Relaxed surfaces of Hg3BiSe4Br (P63mc)

Miller indices refer to the conventional cell with roughly a = 8.0 Å, c = 9.2 Å. A slab's termination, or an adsorbate's site, needn't be the most stable one. Unless it was free, the lattice is the bulk crystal's, which may come from another functional.

A (0001) slab (4 Bi, 4 Br, 12 Hg and 16 Se atoms), relaxed in r2SCAN+rVV10 with the first 18 atoms held:
36
Lattice="7.9936 0 0 -3.9968 6.9226 0 0 0 31.3407" pbc="T T F"
Se 1.851 1.069 11.827
Se 6.142 1.069 11.827
Se 3.997 4.785 11.827
Hg -1.938 3.496 12.866
Hg 1.938 3.496 12.866
Hg 0 6.853 12.866
Bi 0 0 13.487
Se 0 4.615 14.168
Br 3.997 2.308 14.918
Se 0 2.138 16.423
Se -2.146 5.854 16.423
Se 2.146 5.854 16.423
Hg 3.997 0.07 17.462
Hg 2.059 3.426 17.462
Hg 5.935 3.426 17.462
Bi 0 0 18.083
Se 3.997 2.308 18.765
Br 0 4.615 19.514
Se 0 2.157 7.181
Se -2.129 5.844 7.181
Se 2.129 5.844 7.181
Hg -1.989 3.467 8.309
Hg 1.989 3.467 8.309
Hg 0 6.912 8.309
Bi 0 0 8.802
Se 3.997 2.308 9.465
Br 0 4.615 10.34
Se 1.881 1.086 20.972
Se 6.112 1.086 20.972
Se 3.997 4.75 20.972
Hg -1.943 3.493 22.149
Hg 1.943 3.493 22.149
Hg 0 6.858 22.149
Bi 0 0 22.525
Se 0 4.615 23.468
Br 3.997 2.308 24.01

A (0001) slab (8 Bi, 8 Br, 24 Hg and 32 Se atoms), relaxed in r2SCAN+rVV10 with the first 38 atoms held:
72
Lattice="7.9936 0 0 0 13.8453 0 0 0 32.8463" pbc="T T F"
Br 3.997 2.308 11.827
Br 0 9.23 11.827
Se 0 2.138 13.332
Se 2.146 5.854 13.332
Se 5.848 5.854 13.332
Se 3.997 9.06 13.332
Se 1.851 12.777 13.332
Se 6.142 12.777 13.332
Hg 3.997 0.07 14.371
Hg 2.059 3.426 14.371
Hg 5.935 3.426 14.371
Hg 0 6.993 14.371
Hg 1.938 10.349 14.371
Hg 6.056 10.349 14.371
Bi 0 0 14.993
Bi 3.997 6.923 14.993
Se 3.997 2.308 15.674
Se 0 9.23 15.674
Br 0 4.615 16.423
Br 3.997 11.538 16.423
Se 1.851 1.069 17.929
Se 6.142 1.069 17.929
Se 3.997 4.785 17.929
Se 2.146 7.991 17.929
Se 5.848 7.991 17.929
Se 0 11.708 17.929
Hg 1.938 3.496 18.968
Hg 6.056 3.496 18.968
Hg 0 6.853 18.968
Hg 2.059 10.419 18.968
Hg 5.935 10.419 18.968
Hg 3.997 13.775 18.968
Bi 0 0 19.589
Bi 3.997 6.923 19.589
Se 0 4.615 20.27
Se 3.997 11.538 20.27
Br 3.997 2.308 21.02
Br 0 9.23 21.02
Br 3.997 11.557 7.322
Se 0 11.662 8.487
Se 1.87 1.11 8.572
Se 6.123 1.11 8.572
Se 2.106 7.995 8.578
Se 5.887 7.995 8.578
Se 3.997 4.748 8.668
Hg 3.997 13.625 9.415
Hg 2.147 10.487 9.471
Hg 5.846 10.487 9.471
Hg 2.003 3.425 9.794
Hg 5.991 3.425 9.794
Hg 0 7.02 9.823
Bi 0 13.789 10.105
Bi 3.997 6.971 10.172
Se 0 4.642 10.939
Se 3.997 11.534 11.015
Se 2.107 5.853 22.524
Se 5.886 5.853 22.524
Se 0 2.191 22.551
Se 3.997 9.079 22.565
Se 1.889 12.765 22.587
Se 6.105 12.765 22.587
Hg 3.997 0.386 23.305
Hg 1.774 10.236 23.377
Hg 6.219 10.236 23.377
Hg 2.034 3.479 23.701
Hg 5.96 3.479 23.701
Hg 0 6.884 23.786
Bi 0 0.04 24.122
Bi 3.997 6.875 24.103
Se 3.997 2.363 25.003
Se 0 9.207 24.982
Br 0 4.647 25.664

A (10-13) slab (8 Bi, 8 Br, 24 Hg and 32 Se atoms), relaxed in r2SCAN+rVV10 with the first 36 atoms held:
72
Lattice="7.9936 0 0 3.9968 22.7117 0 0 0 29.0204" pbc="T T F"
Bi 3.997 13.992 11.983
Se 6.142 20.533 12.298
Se 9.845 20.533 12.298
Br 7.994 16.681 12.357
Br 3.997 4.27 12.824
Se 1.851 7.967 12.834
Se 6.142 7.967 12.834
Hg 1.938 10.607 12.802
Hg 6.056 10.607 12.802
Hg 3.997 21.995 12.788
Se 7.994 1.857 13.073
Bi 7.994 22.183 13.384
Se 7.994 12.158 13.54
Se 3.997 17.135 13.803
Se 7.994 5.035 14.132
Hg 3.997 7.346 14.245
Hg 6.056 18.734 14.231
Hg 9.931 18.734 14.231
Bi 7.994 7.662 14.785
Se 5.848 14.203 15.101
Se 10.139 14.203 15.101
Br 3.997 10.351 15.159
Se 2.146 1.637 15.636
Se 5.848 1.637 15.636
Hg 2.059 4.277 15.604
Hg 5.935 4.277 15.604
Hg 7.994 15.665 15.59
Br 3.997 20.652 15.626
Se 7.994 18.238 15.875
Bi 3.997 15.853 16.186
Se 3.997 5.828 16.342
Se 7.994 10.805 16.605
Se 7.994 21.417 16.934
Hg 7.994 1.016 17.047
Hg 5.935 12.404 17.033
Hg 10.053 12.404 17.033
Se 7.994 17.56 8.231
Se 6.153 21.463 8.176
Se 9.836 21.463 8.176
Hg 3.998 20.39 8.969
Bi 7.994 20.084 9.443
Hg 6.043 16.864 9.813
Hg 9.945 16.864 9.813
Se 5.852 14.22 10.04
Se 10.135 14.22 10.039
Se 3.998 18.259 10.595
Se 3.996 0.806 10.821
Se 3.997 11.359 11.347
Hg 7.994 13.804 11.491
Hg 2.185 2.244 11.885
Hg 5.809 2.243 11.885
Bi 3.997 1.416 17.698
Br 7.993 4.051 17.865
Se 1.878 7.847 17.902
Se 6.116 7.847 17.902
Hg 3.997 9.4 18.322
Br 7.993 14.31 18.308
Hg 6.108 20.843 18.611
Hg 9.88 20.843 18.61
Se 3.997 11.957 18.728
Bi 7.994 9.458 18.905
Se 3.997 4.494 19.227
Se 3.997 22.075 19.199
Hg 1.99 6.126 19.969
Hg 6.005 6.127 19.969
Br 7.994 19.405 19.995
Se 2.114 1.38 20.471
Se 5.879 1.38 20.47
Hg 7.994 2.972 20.613
Br 3.997 7.778 21.249
Bi 3.997 2.974 21.429
Se 7.994 5.452 21.494

A (11-23) slab (10 Bi, 10 Br, 30 Hg and 40 Se atoms), relaxed in r2SCAN+rVV10 with the first 44 atoms held:
90
Lattice="13.8453 0 0 6.9226 15.109 0 0 0 28.9827" pbc="T T F"
Hg 10.349 3.537 11.65
Hg 3.426 3.633 11.576
Hg 6.853 11.139 11.613
Se 14.914 9.038 11.915
Se 2.138 1.367 12.004
Br 11.538 6.419 12.025
Se 7.991 8.804 12.094
Bi 13.845 11.517 12.106
Se 18.46 11.932 12.646
Hg 6.993 1.999 12.829
Hg 17.342 9.601 12.792
Hg 10.419 9.505 12.866
Se 19.699 15.006 13.131
Se 4.785 7.335 13.22
Br 9.23 12.388 13.241
Bi 13.845 2.377 13.322
Se 12.777 14.773 13.31
Se 9.23 2.791 13.862
Hg 10.349 0.461 14.008
Hg 13.775 7.967 14.045
Hg 3.426 0.365 14.082
Se 7.991 5.866 14.346
Se 15.983 13.304 14.436
Br 4.615 3.247 14.457
Se 14.914 5.632 14.526
Bi 6.923 8.345 14.538
Se 11.538 8.76 15.078
Hg 10.419 6.43 15.224
Hg 3.496 6.333 15.297
Hg 6.993 13.936 15.261
Se 12.777 11.835 15.562
Se 11.708 4.163 15.652
Br 16.153 9.216 15.673
Se 5.854 11.601 15.742
Bi 13.845 14.314 15.754
Se 9.23 14.728 16.294
Hg 10.349 12.398 16.44
Hg 6.853 4.796 16.476
Hg 17.272 12.302 16.513
Se 14.914 2.694 16.778
Br 11.538 0.075 16.889
Se 9.06 10.132 16.868
Se 7.991 2.461 16.957
Bi 13.845 5.174 16.97
Se 0.905 0.544 7.23
Se 18.406 13.758 8.199
Hg 3.003 0.319 8.427
Se 6.145 6.671 8.581
Se 7.932 12.176 9.429
Se 9.295 4.488 9.488
Bi 20.51 14.641 9.464
Hg 4.007 6.427 9.691
Se 15.033 11.885 9.683
Hg 13.907 14.168 9.782
Se 11.554 15.005 10.244
Hg 17.534 12.8 10.372
Hg 10.253 12.664 10.506
Se 5.85 3.156 10.698
Se 12.785 2.798 10.842
Bi 7.293 5.529 10.781
Se 11.718 10.492 10.796
Br 9.061 0.436 10.854
Hg 13.691 5.202 10.996
Se 16.089 5.973 11.396
Se 4.617 5.527 17.514
Hg 3.637 3.111 17.578
Hg 14.042 10.827 17.67
Hg 10.362 3.346 17.758
Se 4.65 0.789 18.019
Se 5.888 8.569 17.952
Bi 6.889 11.055 18.108
Se 12.817 8.514 18.182
Br 9.169 6.037 18.25
Hg 17.153 9.024 18.796
Se 16.308 11.483 18.784
Hg 10.57 9.65 19.051
Hg 13.805 2.366 19.163
Se 14.77 14.396 19.235
Hg 10.035 0.445 19.347
Bi 6.735 1.736 19.261
Se 16.111 6.724 19.254
Br 11.53 12.209 19.282
Se 11.403 2.454 20.032
Hg 6.997 8.431 20.345
Br 2.117 2.902 20.495
Bi 14.08 7.812 20.482
Se 12.784 5.461 20.591
Hg 10.669 6.757 20.6
Se 9.328 8.794 21.268
Br 4.817 9.059 21.628
